Relaxed structures from a DFT study of P on In's site near the interface of Al2O3 on In-terminated InP(001)

They can include metastable forms and reference structures, such as a clean host or a free molecule. Learned potentials proposed many of the starting structures, and made any amorphous part.

A periodic cell (Al58H2In55O98P49, charge -3, net moment 1 μB), relaxed in r2SCAN:
262
Lattice="11.8136 0 0 0 11.8136 0 0.3338 0.4991 31.6408" pbc="T T T"
In 0.44 0.143 0.013
O 7.891 10.841 0.045
In 9.043 3.068 0.204
In 11.489 6.29 0.199
In 2.749 3.35 0.293
In 6.084 0.056 0.372
In 8.896 9.226 0.919
In 2.917 9.125 1.017
P 4.43 4.863 1.58
P 7.382 1.81 1.694
P 1.467 1.724 1.804
P 10.27 4.687 1.759
P 7.222 7.576 1.785
P 1.314 7.464 1.867
P 10.599 10.814 1.856
P 4.532 10.71 2.018
In 5.823 3.349 3.098
In 8.918 0.339 3.21
In 11.807 3.23 3.219
In 8.761 6.178 3.237
In 2.985 6.095 3.262
In 11.811 9.163 3.328
In 2.933 0.383 3.366
In 5.968 9.086 3.392
P 4.487 1.842 4.736
P 1.469 4.673 4.75
P 7.325 4.69 4.726
P 10.301 7.638 4.727
P 7.456 10.664 4.74
P 10.322 1.818 4.757
P 4.374 7.659 4.777
P 1.516 10.617 4.799
In 5.939 0.309 6.194
In 11.803 0.306 6.208
In 2.965 3.244 6.236
In 8.835 3.267 6.224
In 5.894 6.193 6.218
In 11.81 6.185 6.198
In 8.878 9.151 6.222
In 2.974 9.16 6.285
P 1.481 1.767 7.7
P 7.388 1.771 7.702
P 4.428 4.726 7.709
P 10.331 4.73 7.7
P 1.465 7.667 7.691
P 7.376 7.686 7.689
P 10.341 10.635 7.696
P 4.474 10.651 7.712
In 2.973 0.307 9.184
In 8.856 0.289 9.181
In 11.816 3.249 9.184
In 5.918 3.252 9.173
In 2.952 6.209 9.172
In 8.864 6.223 9.174
In 5.923 9.154 9.211
In 11.814 9.152 9.165
P 10.326 1.771 10.647
P 7.39 4.736 10.629
P 1.47 4.758 10.647
P 10.356 7.679 10.647
P 1.478 10.632 10.616
P 4.444 1.798 10.653
P 4.445 7.641 10.663
P 7.402 10.631 10.681
In 11.795 0.266 12.119
In 2.992 3.322 12.117
In 8.871 3.288 12.127
In 2.929 9.131 12.089
In 5.928 0.331 12.151
In 5.92 6.153 12.177
In 11.816 6.216 12.173
In 8.9 9.148 12.157
P 1.424 1.874 13.474
P 4.408 10.607 13.497
P 7.418 1.831 13.598
P 10.339 4.737 13.637
P 7.467 7.597 13.584
P 1.475 7.703 13.635
P 10.391 10.585 13.632
P 4.448 4.709 13.704
In 2.844 0.312 14.836
In 6.025 9.201 14.935
In 8.913 0.321 15.06
In 11.827 3.261 15.115
In 2.978 6.287 15.146
In 5.952 3.199 15.216
In 8.891 6.164 15.21
In 11.785 9.063 15.232
P 4.427 1.476 16.441
P 1.411 10.78 16.431
P 7.189 10.895 16.356
P 4.512 7.811 16.498
P 10.407 1.766 16.579
P 1.477 4.806 16.562
P 7.408 4.675 16.716
P 10.372 7.572 16.79
In 8.647 9.282 17.537
In 2.935 3.066 17.622
In 3.52 9.913 17.557
In 6.2 6.571 17.934
In 0.242 0.509 18.137
In 9.06 3.227 18.227
P 5.134 11.998 18.203
O 1.497 7.945 18.308
In 0.386 6.255 18.472
O 7.155 8.238 18.613
O 1.492 2.052 18.768
H 9.998 4.551 18.908
O 4.403 3.291 19.104
O 8.371 1.629 19.189
O 2.586 10.23 19.447
O 8.57 10.241 19.451
O 4.192 0.605 19.615
O 3.436 5.963 19.651
Al 1.324 8.978 19.668
O 0.778 4.608 19.91
O 6.104 5.804 19.94
Al 4.644 4.788 19.957
Al 7.04 9.34 20.015
O 11.421 9.324 20.037
O 11.526 11.784 20.07
Al 1.128 2.92 20.236
O 5.437 9.988 20.239
Al 10.096 10.64 20.333
Al 3.916 10.768 20.495
Al 4.418 2.203 20.645
O 11.663 6.908 20.664
Al 8.062 1.397 20.866
O 6.289 2.098 21.014
O 11.415 2.465 20.995
Al 3.106 6.802 21.099
O 2.221 8.287 21.103
O 2.615 2.873 21.223
O 9.59 0.41 21.411
Al 0.468 5.481 21.388
O 7.219 8.16 21.403
O 4.79 3.943 21.533
Al 6.214 6.681 21.513
Al 10.955 8.328 21.517
O 8.541 3.06 21.73
O 9.58 9.572 21.692
Al 11.372 0.778 21.792
Al 10.264 3.237 22.134
Al 6.713 3.6 22.057
O 2.144 5.63 22.124
O 4.548 6.885 22.136
O 3.105 10.58 22.116
O 7.351 11.881 22.054
O 4.301 1.009 22.156
O 10.961 4.851 22.407
O 1.236 0.871 22.532
O 6.919 5.373 22.509
Al 3.072 4.036 22.556
Al 5.983 0.973 22.674
O 9.85 7.356 22.663
Al 8.459 8.525 22.702
O 0.298 9.002 22.741
Al 2.094 9.178 22.659
Al 8.954 11.43 22.995
Al 2.858 12.132 22.961
O 10.844 11.454 23.338
O 10.978 2.248 23.424
O 6.447 2.581 23.485
Al 10.268 5.976 23.634
O 1.597 3.687 23.739
O 4.142 4.701 23.827
O 2.842 8.032 23.817
Al 1.02 2.003 23.936
Al 3.79 6.507 23.913
O 8.492 9.92 23.906
O 7.563 7.62 24.034
O 8.77 1.062 24.12
Al 11.742 10.163 24.053
Al 7.303 5.903 24.18
O 1.725 10.25 24.337
O 8.959 5.09 24.389
O 2.825 1.246 24.474
O 6.102 12.155 24.489
O 11.718 6.3 24.616
Al 7.254 1.672 24.735
Al 1.172 5.028 24.88
O 5.216 6.724 24.928
Al 10.284 1.501 25.019
Al 2.367 8.896 25.296
Al 8.127 8.864 25.312
O 12.077 1.346 25.389
Al 5.009 4.65 25.385
O 6.782 4.705 25.37
O 2.618 5.844 25.418
O 10.951 9.463 25.461
O 6.301 9.474 25.588
Al 8.508 4.02 25.835
O 9.408 7.484 25.758
O 10.179 3.197 25.922
Al 11.344 7.685 25.9
Al 3.682 1.403 26.023
Al 6.018 11.172 25.965
O 4.589 2.983 26.094
Al 5.36 8.071 26.089
O 7.753 2.411 26.212
O 1.221 8.217 26.425
O 3.697 8.684 26.414
O 9.715 12.158 26.412
O 1.011 4.201 26.453
O 4.527 11.781 26.669
O 8.549 9.618 26.921
Al 10.231 10.424 26.913
Al 0.735 0.9 26.99
O 4.511 5.292 27.078
Al 11.368 3.508 27.212
Al 2.608 5.019 27.162
O 11.082 6.466 27.221
Al 9.318 6.551 27.244
O 2.376 1.403 27.267
O 6.548 7.382 27.269
O 12.045 11.1 27.253
O 6.892 11.985 27.326
O 8.695 4.924 27.375
Al 8.414 1.131 27.478
Al 2.57 8.014 27.799
Al 4.838 3.582 27.862
O 11.512 1.921 28.014
O 1.907 6.341 28.148
Al 5.581 6.24 28.319
Al 7.625 8.748 28.272
O 3.088 3.726 28.365
O 10.784 9.36 28.449
Al 5.359 12.087 28.472
O 4.88 1.998 28.572
O 6.252 4.497 28.596
Al 12.062 6.055 28.591
O 4.135 7.477 28.59
O 8.79 2.506 28.655
O 8.831 7.376 28.667
O 6.074 9.604 28.672
Al 7.999 4.077 28.822
O 11.646 4.349 28.802
Al 0.355 10.343 28.817
Al 3.055 1.873 28.908
O 1.951 9.467 28.889
O 9.168 11.947 28.926
Al 10.482 1.263 29.349
O 3.67 11.876 29.283
Al 5.158 8.471 29.627
Al 9.984 8.326 29.699
O 11.437 7.04 29.834
O 8.436 9.43 29.791
O 6.119 6.998 29.947
Al 7.998 11.107 29.946
O 11.675 11.715 29.883
Al 3.002 10.456 29.966
O 6.43 11.991 29.959
O 1.731 2.1 30.111
Al 0.556 3.434 30.165
O 8.346 4.684 30.44
O 10.894 2.44 30.729
O 4.144 9.333 30.738
H 4.252 3 30.929
O 1.246 4.704 31.178
O 2.082 10.849 31.405
O 10.363 8.429 31.451
In 6.967 6.067 31.616

A periodic cell (Al58H2In55O98P49, charge -2), relaxed in r2SCAN:
262
Lattice="11.8136 0 0 0 11.8136 0 0.3338 0.4991 31.6408" pbc="T T T"
In 6.467 5.681 0.012
In 0.496 0.128 0.071
In 9.001 3.026 0.142
O 7.868 10.838 0.085
In 2.764 3.273 0.208
In 11.505 6.284 0.17
In 6.052 0.051 0.391
In 8.911 9.225 0.878
In 2.936 9.1 1.017
P 4.509 4.743 1.536
P 7.403 1.774 1.69
P 10.281 4.639 1.691
P 1.531 1.712 1.819
P 1.352 7.414 1.839
P 7.308 7.483 1.753
P 10.628 10.774 1.847
P 4.555 10.66 2.035
In 5.889 3.277 3.142
In 8.956 0.308 3.198
In 11.818 3.202 3.187
In 3.061 6.074 3.212
In 8.841 6.098 3.249
In 11.847 9.116 3.314
In 2.965 0.339 3.388
In 5.976 8.996 3.357
P 4.526 1.792 4.741
P 10.354 1.786 4.738
P 1.534 4.633 4.678
P 7.369 4.654 4.732
P 10.346 7.591 4.709
P 7.494 10.577 4.673
P 4.412 7.599 4.766
P 1.537 10.572 4.788
In 5.986 0.23 6.169
In 11.829 0.269 6.202
In 2.991 3.207 6.225
In 8.876 3.22 6.232
In 5.932 6.146 6.233
In 11.875 6.135 6.168
In 8.913 9.102 6.209
In 3.001 9.119 6.274
P 1.508 1.731 7.68
P 7.418 1.712 7.674
P 4.451 4.684 7.697
P 10.381 4.695 7.672
P 1.499 7.623 7.671
P 7.41 7.652 7.677
P 4.507 10.604 7.69
P 10.365 10.595 7.674
In 8.884 0.247 9.178
In 3.003 0.269 9.168
In 5.945 3.198 9.156
In 11.846 3.211 9.181
In 2.98 6.171 9.172
In 8.905 6.183 9.16
In 5.951 9.114 9.211
In 11.84 9.111 9.151
P 10.348 1.738 10.633
P 4.466 1.761 10.637
P 1.492 4.725 10.637
P 7.415 4.696 10.598
P 10.381 7.646 10.632
P 1.5 10.598 10.593
P 4.467 7.608 10.652
P 7.424 10.599 10.67
In 11.818 0.232 12.11
In 5.949 0.3 12.147
In 3.014 3.289 12.111
In 8.888 3.256 12.118
In 2.946 9.101 12.082
In 8.921 9.115 12.149
In 5.945 6.113 12.163
In 11.836 6.183 12.17
P 1.439 1.847 13.462
P 4.422 10.582 13.485
P 7.43 1.806 13.589
P 10.352 4.709 13.625
P 7.481 7.568 13.567
P 1.489 7.677 13.625
P 10.407 10.557 13.618
P 4.465 4.681 13.691
In 2.861 0.29 14.83
In 6.034 9.17 14.925
In 8.925 0.292 15.05
In 11.838 3.234 15.11
In 2.99 6.259 15.14
In 5.96 3.172 15.216
In 8.902 6.14 15.201
In 11.796 9.037 15.228
P 7.191 10.873 16.34
P 4.428 1.461 16.447
P 1.422 10.76 16.418
P 4.518 7.789 16.49
P 10.41 1.742 16.57
P 1.48 4.786 16.556
P 7.414 4.659 16.706
P 10.373 7.553 16.781
In 8.644 9.262 17.532
In 2.931 3.049 17.63
In 3.527 9.895 17.554
In 6.204 6.55 17.931
In 0.254 0.492 18.123
In 9.066 3.217 18.215
P 5.135 11.985 18.21
O 1.486 7.932 18.299
In 0.379 6.238 18.467
O 7.15 8.223 18.61
O 1.479 2.044 18.777
H 10.02 4.54 18.874
O 4.395 3.285 19.111
O 8.348 1.643 19.191
O 2.57 10.227 19.43
O 8.55 10.238 19.438
O 4.192 0.599 19.622
O 3.419 5.957 19.645
Al 1.309 8.973 19.653
O 0.756 4.601 19.916
O 6.093 5.799 19.942
Al 4.629 4.786 19.957
Al 7.025 9.331 20.005
O 11.407 9.322 20.021
O 11.512 11.779 20.055
Al 1.113 2.916 20.244
O 5.42 9.976 20.231
Al 10.074 10.634 20.318
Al 3.899 10.76 20.485
Al 4.407 2.204 20.655
O 11.649 6.908 20.659
Al 8.046 1.412 20.869
O 6.275 2.112 21.026
O 11.406 2.458 21.027
Al 3.088 6.804 21.087
O 2.21 8.293 21.091
O 2.603 2.877 21.227
O 9.573 0.417 21.397
Al 0.448 5.484 21.389
O 7.204 8.164 21.403
O 4.774 3.954 21.54
Al 6.199 6.686 21.51
Al 10.94 8.327 21.507
O 8.529 3.07 21.74
O 9.567 9.565 21.674
Al 11.368 0.752 21.757
Al 6.702 3.618 22.063
O 2.127 5.638 22.122
O 4.529 6.891 22.126
O 3.08 10.6 22.103
O 7.342 11.911 22.08
O 4.287 1.031 22.18
Al 10.25 3.24 22.153
O 10.939 4.862 22.412
O 1.213 0.892 22.541
O 6.906 5.391 22.524
Al 3.058 4.045 22.554
Al 2.081 9.189 22.642
Al 5.969 0.999 22.693
O 9.833 7.364 22.668
Al 8.447 8.539 22.697
O 0.285 9.006 22.731
Al 8.95 11.462 22.997
Al 2.837 12.148 22.966
O 10.845 11.466 23.297
O 10.947 2.315 23.491
O 6.442 2.609 23.499
Al 10.243 5.983 23.637
O 1.584 3.702 23.744
O 4.123 4.717 23.83
O 2.829 8.05 23.807
Al 0.976 2.028 23.936
Al 3.777 6.524 23.895
O 8.495 9.944 23.896
O 7.552 7.651 24.046
Al 11.73 10.179 24.029
O 8.776 1.07 24.151
Al 7.272 5.935 24.196
O 1.709 10.266 24.328
O 8.935 5.128 24.438
O 2.804 1.246 24.491
O 6.099 12.191 24.521
O 11.69 6.321 24.621
Al 7.26 1.701 24.742
Al 1.148 5.051 24.869
O 5.207 6.755 24.907
Al 10.252 1.572 25.076
Al 2.349 8.91 25.282
Al 8.122 8.905 25.305
O 12.05 1.393 25.414
Al 4.984 4.661 25.382
O 6.75 4.742 25.398
O 2.59 5.872 25.406
O 10.939 9.505 25.453
O 6.301 9.517 25.593
O 9.39 7.538 25.779
Al 8.463 4.073 25.896
Al 11.318 7.713 25.894
Al 3.679 1.416 26.023
O 10.142 3.248 26.008
Al 6.037 11.214 26
O 4.561 3.01 26.11
Al 5.355 8.107 26.054
O 7.737 2.449 26.218
O 1.2 8.249 26.427
O 3.685 8.695 26.402
O 9.7 0.417 26.486
O 0.994 4.23 26.457
O 4.54 11.815 26.701
O 8.541 9.676 26.917
Al 10.221 10.473 26.892
Al 0.741 0.925 26.988
Al 2.585 5.044 27.143
O 4.469 5.327 27.062
Al 11.374 3.53 27.24
O 11.05 6.481 27.217
O 2.376 1.419 27.278
Al 9.287 6.594 27.253
O 6.509 7.431 27.277
O 12.041 11.131 27.252
O 8.602 5 27.44
O 6.904 12.028 27.378
Al 8.382 1.246 27.556
Al 2.562 8.034 27.781
Al 4.792 3.624 27.873
O 11.531 1.94 28.054
O 1.897 6.366 28.136
Al 5.513 6.302 28.305
Al 7.62 8.815 28.265
O 3.048 3.754 28.377
O 10.782 9.385 28.431
Al 5.361 12.13 28.488
O 4.87 2.041 28.588
Al 12.054 6.079 28.567
O 4.11 7.516 28.607
O 8.526 2.629 28.743
O 6.13 4.595 28.67
O 8.808 7.428 28.678
O 6.071 9.665 28.664
O 11.635 4.377 28.824
Al 0.383 10.322 28.782
Al 3.052 1.888 28.911
Al 7.856 4.211 28.906
O 1.972 9.482 28.887
O 9.189 12.08 29.019
O 3.666 11.91 29.304
Al 10.639 1.17 29.408
Al 5.15 8.535 29.602
Al 9.987 8.361 29.682
O 11.441 7.062 29.815
O 8.454 9.505 29.781
O 11.768 11.665 29.912
O 6.106 7.073 29.955
Al 3.005 10.483 29.976
Al 8.006 11.176 29.969
O 6.42 12.021 29.988
O 1.74 2.114 30.139
Al 0.561 3.449 30.164
O 8.122 4.801 30.609
O 10.904 2.435 30.724
O 4.16 9.371 30.741
H 4.308 2.935 30.897
O 1.276 4.699 31.184
O 10.376 8.431 31.432
O 2.114 10.845 31.44

A periodic cell (Al58H2In55O98P49, charge -1, net moment 1 μB), relaxed in r2SCAN:
262
Lattice="11.8136 0 0 0 11.8136 0 0.3338 0.4991 31.6408" pbc="T T T"
In 6.468 5.688 0.011
In 0.501 0.13 0.071
In 9.001 3.034 0.146
O 7.882 10.849 0.091
In 2.768 3.28 0.208
In 11.51 6.287 0.17
In 6.059 0.05 0.398
In 8.918 9.229 0.883
In 2.939 9.096 1.015
P 4.518 4.742 1.537
P 7.411 1.774 1.693
P 10.29 4.64 1.692
P 1.543 1.71 1.818
P 1.359 7.409 1.84
P 7.317 7.482 1.755
P 10.639 10.774 1.849
P 4.561 10.652 2.034
In 5.897 3.275 3.141
In 8.965 0.306 3.194
In 11.828 3.198 3.183
In 3.069 6.069 3.208
In 8.85 6.095 3.248
In 0.042 9.111 3.31
In 2.976 0.334 3.386
In 5.983 8.992 3.356
P 4.54 1.784 4.742
P 10.368 1.778 4.736
P 1.547 4.625 4.678
P 7.381 4.646 4.732
P 10.36 7.584 4.71
P 7.507 10.571 4.672
P 4.423 7.588 4.766
P 1.55 10.562 4.786
In 6.005 0.225 6.164
In 11.842 0.258 6.193
In 3.004 3.197 6.218
In 8.889 3.21 6.223
In 0.076 6.127 6.161
In 5.944 6.136 6.227
In 8.926 9.095 6.203
In 3.008 9.102 6.266
P 1.523 1.717 7.676
P 7.441 1.7 7.679
P 4.467 4.67 7.696
P 10.399 4.681 7.666
P 1.516 7.605 7.679
P 7.425 7.638 7.674
P 4.52 10.588 7.674
P 10.383 10.583 7.674
In 3.02 0.245 9.145
In 5.964 3.189 9.147
In 8.922 6.165 9.142
In 11.854 9.097 9.145
In 8.914 0.236 9.175
In 11.86 3.196 9.166
In 2.996 6.146 9.171
In 5.96 9.102 9.188
P 4.488 1.73 10.617
P 10.383 1.723 10.643
P 1.513 4.689 10.643
P 7.438 4.684 10.599
P 4.485 7.595 10.648
P 10.396 7.621 10.627
P 1.522 10.583 10.591
P 7.434 10.583 10.652
In 11.872 0.23 12.113
In 5.976 0.288 12.125
In 3.022 3.219 12.091
In 8.912 3.24 12.107
In 5.973 6.113 12.146
In 2.959 9.078 12.066
In 8.913 9.083 12.111
In 11.853 6.156 12.151
P 1.52 1.777 13.535
P 4.455 10.555 13.469
P 7.454 1.788 13.585
P 4.5 4.622 13.635
P 10.383 4.678 13.626
P 7.487 7.569 13.589
P 1.503 7.655 13.618
P 10.387 10.557 13.561
In 6.058 9.208 14.935
In 2.967 12.019 14.906
In 8.942 0.27 15.039
In 3.007 6.148 15.044
In 11.871 3.199 15.107
In 11.738 9.042 15.127
In 5.987 3.161 15.191
In 8.924 6.116 15.177
P 4.605 7.631 16.402
P 1.385 10.716 16.396
P 7.212 10.889 16.372
P 4.47 1.495 16.519
P 10.456 1.69 16.57
P 1.473 4.792 16.554
P 7.455 4.631 16.692
P 10.375 7.561 16.754
In 2.924 9.073 17.49
In 8.663 9.267 17.545
In 2.917 3.073 17.653
In 6.281 6.493 17.966
In 0.277 0.46 18.167
In 9.115 3.201 18.172
P 5.28 0.397 18.341
In 0.214 6.157 18.449
O 1.421 7.876 18.381
O 7.181 8.197 18.607
H 10.137 4.579 18.707
O 1.475 2.047 18.799
O 4.367 3.314 19.144
O 8.337 1.694 19.202
O 2.542 10.122 19.326
O 8.524 10.255 19.441
O 4.191 0.62 19.615
O 3.439 6.019 19.655
Al 1.214 8.93 19.76
O 0.745 4.623 19.925
Al 4.617 4.818 19.982
O 6.106 5.794 19.972
Al 7.01 9.325 19.989
O 11.328 9.329 20.009
O 11.514 11.777 20.094
O 5.396 9.957 20.155
Al 1.094 2.931 20.26
Al 10.033 10.675 20.34
Al 3.859 10.701 20.374
O 11.663 6.956 20.649
Al 4.379 2.261 20.713
Al 8.03 1.456 20.885
O 6.258 2.158 21.033
O 11.376 2.484 21.017
Al 3.091 6.817 21.124
O 2.206 8.303 21.122
O 2.581 2.905 21.244
O 9.552 0.446 21.395
Al 0.44 5.519 21.398
O 7.183 8.188 21.407
Al 6.192 6.703 21.538
Al 10.89 8.352 21.525
O 4.744 3.989 21.566
O 8.519 3.104 21.75
O 9.534 9.602 21.692
Al 11.344 0.788 21.789
O 3.047 10.636 22.016
Al 6.699 3.649 22.087
O 2.112 5.654 22.128
O 7.32 11.942 22.076
O 4.276 1.084 22.198
Al 10.24 3.272 22.165
O 4.527 6.903 22.151
O 10.921 4.9 22.409
O 1.202 0.919 22.537
Al 3.037 4.07 22.583
O 6.891 5.415 22.554
Al 5.955 1.023 22.716
O 9.808 7.387 22.661
Al 8.418 8.57 22.712
O 0.274 9.042 22.706
Al 2.08 9.227 22.658
Al 2.826 12.167 22.94
Al 8.929 11.485 23.003
O 10.829 11.487 23.295
O 10.944 2.32 23.477
O 6.432 2.631 23.513
Al 10.216 6.014 23.652
O 1.57 3.724 23.757
O 2.836 8.077 23.808
Al 0.982 2.041 23.949
O 4.111 4.73 23.857
Al 3.777 6.543 23.944
O 8.477 9.975 23.908
Al 11.72 10.202 24.023
O 8.765 1.098 24.147
O 7.551 7.679 24.055
Al 7.223 5.973 24.235
O 1.714 10.283 24.299
O 8.911 5.159 24.45
O 6.092 0.395 24.526
O 2.791 1.246 24.486
O 11.679 6.349 24.615
Al 7.252 1.72 24.757
Al 1.135 5.081 24.879
O 5.239 6.785 24.901
Al 10.244 1.589 25.079
Al 2.35 8.934 25.285
Al 8.12 8.929 25.319
O 12.042 1.403 25.414
Al 4.987 4.608 25.39
O 6.742 4.74 25.412
O 2.577 5.912 25.404
O 10.938 9.525 25.446
O 6.304 9.534 25.601
O 9.392 7.558 25.781
Al 8.462 4.09 25.9
Al 11.315 7.736 25.901
Al 3.667 1.401 26.025
O 10.146 3.269 25.996
Al 6.034 11.227 26.007
O 4.565 2.982 26.115
Al 5.361 8.128 26.068
O 7.742 2.464 26.228
O 1.198 8.274 26.423
O 3.685 8.71 26.398
O 9.694 0.431 26.48
O 0.994 4.249 26.458
O 4.53 11.807 26.703
O 8.543 9.693 26.926
Al 10.22 10.49 26.899
Al 0.73 0.938 26.992
O 4.467 5.316 27.044
Al 2.585 5.054 27.148
Al 11.371 3.546 27.242
O 11.053 6.493 27.214
O 2.369 1.42 27.279
Al 9.289 6.607 27.255
O 6.521 7.434 27.272
O 12.036 11.141 27.251
O 8.607 5.011 27.444
O 6.897 12.045 27.378
Al 8.381 1.256 27.562
Al 2.562 8.045 27.779
Al 4.79 3.62 27.882
O 11.521 1.954 28.051
O 1.897 6.38 28.132
Al 5.521 6.301 28.295
Al 7.625 8.825 28.274
O 3.046 3.758 28.373
O 10.784 9.393 28.43
Al 5.361 12.13 28.499
O 4.866 2.04 28.597
Al 12.054 6.09 28.568
O 4.118 7.515 28.587
O 8.535 2.637 28.748
O 6.131 4.596 28.661
O 8.812 7.439 28.681
O 6.068 9.666 28.657
O 11.637 4.388 28.825
Al 0.383 10.332 28.782
Al 3.048 1.887 28.915
Al 7.859 4.218 28.91
O 1.972 9.488 28.882
O 9.192 12.084 29.013
O 3.664 11.91 29.307
Al 10.636 1.184 29.412
Al 5.15 8.533 29.596
Al 9.992 8.369 29.687
O 11.444 7.072 29.815
O 8.456 9.512 29.787
O 6.106 7.072 29.948
O 11.769 11.676 29.909
Al 3.004 10.482 29.977
Al 8.017 11.185 29.978
O 6.426 12.019 29.993
O 1.736 2.119 30.138
Al 0.561 3.458 30.168
O 8.121 4.806 30.611
O 10.904 2.446 30.726
O 4.156 9.363 30.735
H 4.304 2.95 30.885
O 1.279 4.707 31.186
O 10.382 8.437 31.435
O 2.112 10.841 31.44
